Relaxed surfaces of LaZrTa3O11 (P6322)

Miller indices refer to the conventional cell with roughly a = 6.3 Å, c = 12.5 Å. A slab's termination, or an adsorbate's site, needn't be the most stable one. Unless it was free, the lattice is the bulk crystal's, which may come from another functional.

A (10-10) slab (4 La, 44 O, 12 Ta and 4 Zr atoms), relaxed in r2SCAN+rVV10:
64
Lattice="6.3031 0 0 0 12.4558 0 0 0 27.0165" pbc="T T F"
O 5.64 4.412 7.851
O 1.5 6.176 8.061
O 5.851 8.146 8.194
Ta 5.868 6.179 8.316
O 3.455 0.105 8.528
O 4.029 6.324 9.131
O 0.055 0.462 9.681
La 6.285 3.102 9.761
Ta 2.301 6.214 9.791
Zr 6.249 9.149 9.854
Ta 4.428 0.013 9.962
O 4.72 10.478 10.04
O 0.106 5.864 10.091
O 1.756 8.069 10.135
O 2.175 4.335 10.29
O 4.306 1.988 10.424
O 1.15 10.605 10.827
O 1.484 1.917 11.327
O 5.284 8.093 11.257
Ta 1.012 0.017 11.38
O 4.934 4.326 11.496
O 3.117 12.154 11.472
La 3.158 9.362 11.61
Zr 3.172 3.128 11.665
O 3.213 6.509 11.708
Ta 5.267 6.184 11.849
O 5.533 12.378 12.083
O 0.755 6.272 12.475
O 3.693 1.905 13.281
O 2.615 4.328 13.345
O 1.595 12.412 13.332
Ta 3.982 0.001 13.417
Ta 2.321 6.229 13.599
O 4.708 6.185 13.684
O 2.61 8.133 13.736
O 3.688 10.556 13.671
O 5.548 0.045 14.541
O 0.77 6.15 14.934
Ta 1.036 12.412 15.167
O 3.09 0.281 15.308
La 3.145 3.135 15.406
Zr 3.131 9.356 15.351
O 3.187 5.926 15.544
O 1.369 10.554 15.521
Ta 5.291 6.245 15.637
O 4.819 8.145 15.69
O 1.019 1.865 15.76
O 5.153 4.377 16.19
O 1.997 8.216 16.593
O 4.128 10.563 16.727
O 4.548 1.841 16.881
O 6.197 12.091 16.925
O 1.583 4.25 16.977
Ta 1.876 6.241 17.055
Zr 0.054 2.922 17.163
Ta 4.002 12.442 17.226
O 6.248 6.69 17.336
La 0.018 9.33 17.256
O 2.274 0.096 17.886
O 2.848 6.333 18.489
Ta 0.435 12.406 18.7
O 0.452 1.918 18.823
O 4.803 12.404 18.955
O 0.663 10.64 19.166

A (11-20) slab (8 La, 88 O, 24 Ta and 8 Zr atoms), relaxed in r2SCAN+rVV10 with the first 58 atoms held:
128
Lattice="10.9173 0 0 0 12.4558 0 0 0 29.8762" pbc="T T F"
O 8.597 4.321 12.288
Ta 1.923 6.228 12.252
Ta 8.994 6.228 12.252
O 2.321 8.135 12.288
Ta 5.459 6.228 12.431
O 1.318 0 12.602
O 9.6 0 12.602
O 5.688 4.321 12.758
O 5.229 8.135 12.758
O 3.639 0.354 13.362
La 3.639 3.114 13.362
Zr 7.278 3.114 13.362
O 3.639 5.874 13.362
O 7.278 6.582 13.362
Zr 3.639 9.342 13.362
La 7.278 9.342 13.362
O 7.278 12.101 13.362
O 5.688 1.907 13.967
O 5.229 10.549 13.967
O 1.318 6.228 14.123
O 9.6 6.228 14.123
Ta 5.459 0 14.294
O 8.597 1.907 14.437
O 2.321 10.549 14.437
Ta 1.923 0 14.472
Ta 8.994 0 14.472
O 2.091 1.907 14.835
O 8.826 10.549 14.835
O 0 0 14.884
O 7.55 4.321 15.041
O 5.459 6.228 14.992
O 3.368 8.135 15.041
O 3.138 4.321 15.439
Ta 3.536 6.228 15.404
Ta 7.381 6.228 15.404
O 7.779 8.135 15.439
Ta 0 6.228 15.583
O 4.141 0 15.753
O 6.776 0 15.753
O 0.23 4.321 15.909
O 10.688 8.135 15.909
O 9.098 0.354 16.514
Zr 1.82 3.114 16.514
La 9.098 3.114 16.514
O 9.098 5.874 16.514
O 1.82 6.582 16.514
La 1.82 9.342 16.514
Zr 9.098 9.342 16.514
O 1.82 12.101 16.514
O 0.23 1.907 17.118
O 10.688 10.549 17.118
O 4.141 6.228 17.275
O 6.776 6.228 17.275
Ta 0 0 17.445
Ta 3.536 0 17.624
Ta 7.381 0 17.624
O 3.138 1.907 17.589
O 7.779 10.549 17.589
O 9.344 6.173 7.919
O 1.573 6.283 7.919
O 5.459 6.228 8.653
O 7.534 4.316 8.908
Ta 0 6.228 8.902
O 3.383 8.139 8.908
O 3.103 4.324 9.103
Ta 7.391 6.164 9.123
Ta 3.526 6.292 9.123
O 7.814 8.132 9.103
O 0.201 4.308 9.496
O 10.716 8.148 9.496
O 8.924 0.392 10.192
La 9.04 3.239 10.164
Zr 1.862 3.319 10.192
Zr 9.055 9.137 10.192
La 1.877 9.217 10.164
O 1.993 12.064 10.192
O 9.146 5.917 10.314
O 1.771 6.539 10.314
O 0.302 1.757 10.439
O 10.616 10.699 10.439
O 4.126 6.197 10.995
O 6.791 6.258 10.995
Ta 0 0 11.095
O 5.459 0 11.127
O 3.176 1.905 11.173
O 7.741 10.551 11.173
Ta 7.478 0.006 11.372
Ta 3.439 12.45 11.372
O 7.478 1.927 11.707
O 3.44 10.529 11.707
O 2.034 4.249 11.945
O 8.883 8.207 11.945
O 0 6.228 12.03
O 5.459 0 17.846
O 7.493 1.979 17.932
O 3.425 10.477 17.932
O 2.019 4.301 18.169
O 8.898 8.154 18.169
Ta 2.02 6.222 18.505
Ta 8.897 6.234 18.505
O 8.635 4.323 18.704
O 0 6.228 18.749
O 2.282 8.132 18.704
Ta 5.459 6.228 18.782
O 9.585 0.03 18.881
O 1.332 12.425 18.881
O 5.76 4.471 19.437
O 5.157 7.985 19.437
O 3.687 0.311 19.562
O 7.23 12.145 19.562
Zr 7.321 2.909 19.684
La 3.581 2.989 19.712
O 3.465 5.836 19.684
O 7.452 6.62 19.684
Zr 3.597 9.547 19.684
La 7.336 9.467 19.712
O 5.66 1.92 20.38
O 5.258 10.536 20.38
Ta 1.932 0.064 20.753
O 8.562 1.904 20.773
O 2.355 10.551 20.773
Ta 8.985 12.392 20.753
Ta 5.459 0 20.974
O 2.076 1.911 20.968
O 8.841 10.544 20.968
O 0 0 21.223
O 3.885 0.055 21.957
O 7.032 12.401 21.957

A (21-30) slab (10 La, 110 O, 30 Ta and 10 Zr atoms), relaxed in r2SCAN+rVV10 with the first 66 atoms held:
160
Lattice="12.4558 0 0 0 16.6764 0 0 0 27.5748" pbc="T T F"
Ta 0 6.727 11.607
Ta 6.228 12.331 11.841
O 8.135 8.922 11.946
O 8.135 12.619 12.119
O 6.228 2.629 12.222
O 4.321 12.168 12.206
O 1.907 3.673 12.341
O 6.228 6.859 12.293
Ta 6.228 8.825 12.334
O 4.321 9.223 12.293
O 0.354 14.294 12.412
La 3.114 14.294 12.412
O 5.874 14.294 12.412
Zr 9.342 14.294 12.412
Ta 0 3.289 12.451
O 6.228 0.041 12.72
O 4.321 4.815 12.737
O 10.549 3.523 12.775
O 0 8.297 12.791
Ta 6.228 5.049 13.061
Zr 3.114 10.721 13.1
O 6.582 10.721 13.1
La 9.342 10.721 13.1
O 12.101 10.721 13.1
O 0 1.479 13.218
O 8.135 4.665 13.171
O 10.549 15.792 13.218
Ta 0 16.189 13.178
O 0 5.709 13.289
O 10.549 12.847 13.306
O 1.907 12.396 13.393
O 1.907 16.092 13.565
Ta 0 12.683 13.67
Ta 6.228 1.611 13.904
O 8.135 14.878 14.01
O 8.135 1.898 14.182
O 4.321 1.447 14.269
O 6.228 8.585 14.285
O 1.907 9.629 14.404
O 6.228 12.815 14.356
Ta 6.228 14.781 14.397
O 4.321 15.179 14.357
O 0.354 3.574 14.475
La 3.114 3.574 14.475
O 5.874 3.574 14.475
Zr 9.342 3.574 14.475
Ta 0 9.245 14.514
O 6.228 5.997 14.783
O 10.549 9.479 14.838
O 4.321 10.771 14.8
O 0 14.253 14.854
Ta 6.228 11.005 15.124
Zr 3.114 0 15.163
O 6.582 0 15.163
La 9.342 0 15.163
O 12.101 0 15.163
Ta 0 5.469 15.241
O 8.135 10.621 15.234
O 10.549 5.071 15.281
O 0 7.435 15.281
O 10.549 2.126 15.369
O 0 11.665 15.353
O 1.907 1.676 15.456
O 1.907 5.372 15.628
Ta 0 1.963 15.733
Ta 6.228 7.567 15.968
O 7.987 13.697 7.692
O 4.484 14.216 7.942
O 6.161 7.635 8.134
O 6.164 11.528 8.112
Ta 6.261 13.422 8.31
O 6.268 4.566 8.747
O 4.281 9.564 8.727
O 12.11 14.301 8.666
O 1.76 0.08 8.841
O 10.98 0.357 8.85
O 8.107 9.37 8.965
Ta 6.126 9.695 8.976
Zr 3.126 15.23 9.04
La 9.252 15.223 8.953
O 6.722 15.422 9.028
Ta 6.225 6.323 9.435
Ta 0.116 0.674 9.667
O 8.139 6.618 9.934
O 8.189 3.032 10.019
O 4.311 6.186 10.028
O 6.224 1.058 10.188
Ta 6.34 3.081 10.247
O 4.302 3.308 10.189
O 6.229 13.215 10.16
O 1.983 14.105 10.193
O 0.383 8.422 10.269
La 3.215 8.356 10.315
Zr 9.132 8.389 10.307
Ta 12.405 13.77 10.332
O 5.864 8.288 10.431
O 12.432 11.869 10.522
O 4.297 15.607 10.563
O 0.086 2.237 10.675
O 6.23 10.686 10.695
O 10.519 14.125 10.723
Ta 6.296 15.992 10.825
O 10.638 6.995 10.948
Zr 3.275 4.713 11.039
La 9.384 4.752 11.008
O 10.524 9.843 11.045
O 6.577 4.836 11.124
O 12.013 4.794 11.071
O 1.823 6.359 11.084
O 8.203 15.499 11.12
O 0.034 16.224 11.128
Ta 0.002 9.989 11.235
O 1.923 10.173 11.502
O 8.151 4.121 16.073
Ta 6.23 4.305 16.34
O 6.262 14.746 16.447
O 4.297 4.451 16.53
O 8.05 7.936 16.491
O 0.349 9.458 16.451
O 5.785 9.5 16.504
Zr 9.503 9.581 16.536
O 1.976 15.471 16.455
O 4.41 7.299 16.626
La 3.156 9.542 16.567
Ta 0.068 14.979 16.75
O 4.291 0.169 16.852
O 0.002 3.608 16.879
O 6.314 12.057 16.9
O 10.525 15.363 17.012
O 6.204 2.425 17.052
O 12.092 6.006 17.143
Ta 6.177 0.524 17.243
Zr 2.904 5.905 17.268
O 6.61 5.872 17.306
La 9.443 5.938 17.26
Ta 0.112 11.213 17.327
O 8.211 0.189 17.382
O 0.001 1.079 17.415
O 10.53 10.986 17.386
O 12.452 13.236 17.387
O 10.539 8.108 17.547
O 1.911 7.676 17.641
O 1.961 11.262 17.556
Ta 6.344 13.62 17.908
Ta 12.452 7.971 18.139
O 0.494 15.549 18.547
Zr 9.354 15.741 18.535
Ta 12.354 4.599 18.599
O 1.879 4.924 18.609
La 3.024 15.747 18.622
O 4.752 13.937 18.724
O 7.988 14.214 18.734
O 10.509 4.73 18.848
O 0.04 9.728 18.827
O 5.882 16.67 18.908
Ta 0.034 0.872 19.265
O 12.389 6.659 19.441
O 12.392 2.766 19.462
O 10.711 0.078 19.633
O 1.759 0.597 19.883

A (10-10) slab (6 La, 66 O, 18 Ta and 6 Zr atoms), relaxed in r2SCAN+rVV10 with the first 40 atoms held:
96
Lattice="6.3031 0 0 0 12.4558 0 0 0 32.4751" pbc="T T F"
O 3.756 1.907 13.279
O 2.547 4.321 13.279
O 1.522 0 13.508
Ta 4.083 0 13.508
Ta 2.22 6.228 13.508
O 4.782 6.228 13.508
O 2.547 8.135 13.738
O 3.756 10.549 13.738
O 5.542 0 14.826
O 0.761 6.228 14.826
O 3.152 0.354 15.328
La 3.152 3.114 15.328
O 3.152 5.874 15.328
Zr 3.152 9.342 15.328
Ta 1.11 0 15.431
Ta 5.193 6.228 15.431
O 4.831 8.135 15.599
O 1.472 10.549 15.599
O 1.075 1.907 15.829
O 5.228 4.321 15.829
O 2.077 8.135 16.646
O 4.226 10.549 16.646
O 4.624 1.907 16.876
O 1.679 4.321 16.876
Ta 4.262 0 17.044
Ta 2.041 6.228 17.044
Zr 0 3.114 17.147
O 0 6.582 17.147
La 0 9.342 17.147
O 0 12.101 17.147
O 2.391 0 17.649
O 3.912 6.228 17.649
O 0.604 1.907 18.737
O 5.699 4.321 18.737
Ta 0.931 0 18.967
O 4.673 0 18.967
O 1.63 6.228 18.967
Ta 5.372 6.228 18.967
O 5.699 8.135 19.197
O 0.604 10.549 19.197
O 5.679 4.417 7.801
O 1.559 6.204 8.001
O 5.856 8.153 8.177
Ta 5.936 6.182 8.25
O 3.57 0.083 8.555
O 4.114 6.289 9.185
La 6.3 3.07 9.75
O 0.085 0.42 9.818
Ta 2.34 6.214 9.756
Zr 6.287 9.185 9.827
Ta 4.465 0.003 10.038
O 0.18 5.842 10.017
O 1.788 8.091 10.07
O 4.737 10.477 10.102
O 2.21 4.324 10.235
O 4.326 1.971 10.44
O 1.153 10.602 10.947
O 5.298 8.108 11.168
O 1.496 1.915 11.372
O 4.925 4.316 11.394
Ta 1.074 0.011 11.556
O 3.197 6.548 11.647
La 3.172 9.352 11.629
O 3.137 12.147 11.575
Zr 3.175 3.124 11.654
Ta 5.241 6.188 11.665
O 5.564 12.383 12.233
O 0.729 6.267 12.333
O 2.423 0.039 20.142
O 3.891 6.155 20.243
O 6.258 0.32 20.828
La 6.283 3.124 20.846
Zr 6.28 9.352 20.821
Ta 4.214 12.416 20.81
O 0.014 5.919 20.9
Ta 2.077 6.239 20.919
O 1.656 8.143 21.104
O 4.53 10.544 21.081
O 4.157 1.88 21.307
O 1.998 4.374 21.528
O 5.129 8.199 22.035
O 0.942 10.552 22.241
O 1.363 1.863 22.405
O 4.717 4.249 22.373
Ta 4.99 6.231 22.437
O 2.972 12.07 22.458
Zr 3.168 2.957 22.648
O 3.067 6.648 22.658
La 3.155 9.297 22.725
Ta 0.811 12.442 22.719
O 5.341 0.061 23.29
O 5.884 6.311 23.92
Ta 3.519 12.41 24.225
O 3.599 1.925 24.298
O 1.592 12.432 24.474
O 3.776 10.645 24.674
